Relaxed crystal structures

TlIrCl6 (R-3m), relaxed in rev-vdW-DF2:
{"group": "R-3m", "cell": {"a": 10.902, "c": 6.939}, "sites": [["Tl", "3a", 0, 0, 0], ["Ir", "3b", 0, 0, 0.5], ["Cl", "18h", 0.0976, 0.9024, 0.7059]]}

TlIrBr6 (R-3m), relaxed in rev-vdW-DF2:
{"group": "R-3m", "cell": {"a": 11.649, "c": 7.201}, "sites": [["Tl", "3a", 0, 0, 0], ["Ir", "3b", 0, 0, 0.5], ["Br", "18h", 0.0983, 0.9017, 0.7076]]}

TlIrI6 (R-3m), relaxed in rev-vdW-DF2:
{"group": "R-3m", "cell": {"a": 12.476, "c": 7.685}, "sites": [["Tl", "3a", 0, 0, 0], ["Ir", "3b", 0, 0, 0.5], ["I", "18h", 0.0997, 0.9003, 0.7054]]}

IrTe3 (R-3c), relaxed in rev-vdW-DF2:
{"group": "R-3c", "cell": {"a": 6.595, "c": 15.995}, "sites": [["Ir", "6b", 0, 0, 0], ["Te", "18e", 0.3029, 0, 0.25]]}

Bi3Ir2I3 (R32), relaxed in rev-vdW-DF2:
{"group": "R32", "cell": {"a": 6.818, "c": 17.086}, "sites": [["Ir", "6c", 0, 0, 0.2566], ["Bi", "9d", 0.3094, 0, 0], ["I", "9e", 0.6819, 0, 0.5]]}

IrTe3 (P-31m), relaxed in rev-vdW-DF2:
{"group": "P-31m", "cell": {"a": 7.04, "c": 5.144}, "sites": [["Ir", "2c", "1/3", "2/3", 0], ["Te", "6k", 0.3611, 0, 0.2768]]}

TlIrBr6 (R-3), relaxed in rev-vdW-DF2:
{"group": "R-3", "cell": {"a": 6.519, "c": 18.444}, "sites": [["Ir", "3a", 0, 0, 0], ["Tl", "3b", 0, 0, 0.5], ["Br", "18f", 0.3334, 0.0456, 0.077]]}

TlIrI6 (R-3), relaxed in rev-vdW-DF2:
{"group": "R-3", "cell": {"a": 7.093, "c": 19.858}, "sites": [["Ir", "3a", 0, 0, 0], ["Tl", "3b", 0, 0, 0.5], ["I", "18f", 0.3348, 0.0542, 0.0764]]}

TlIrCl6 (R-3), relaxed in rev-vdW-DF2:
{"group": "R-3", "cell": {"a": 6.146, "c": 17.328}, "sites": [["Ir", "3a", 0, 0, 0], ["Tl", "3b", 0, 0, 0.5], ["Cl", "18f", 0.3297, 0.039, 0.0771]]}
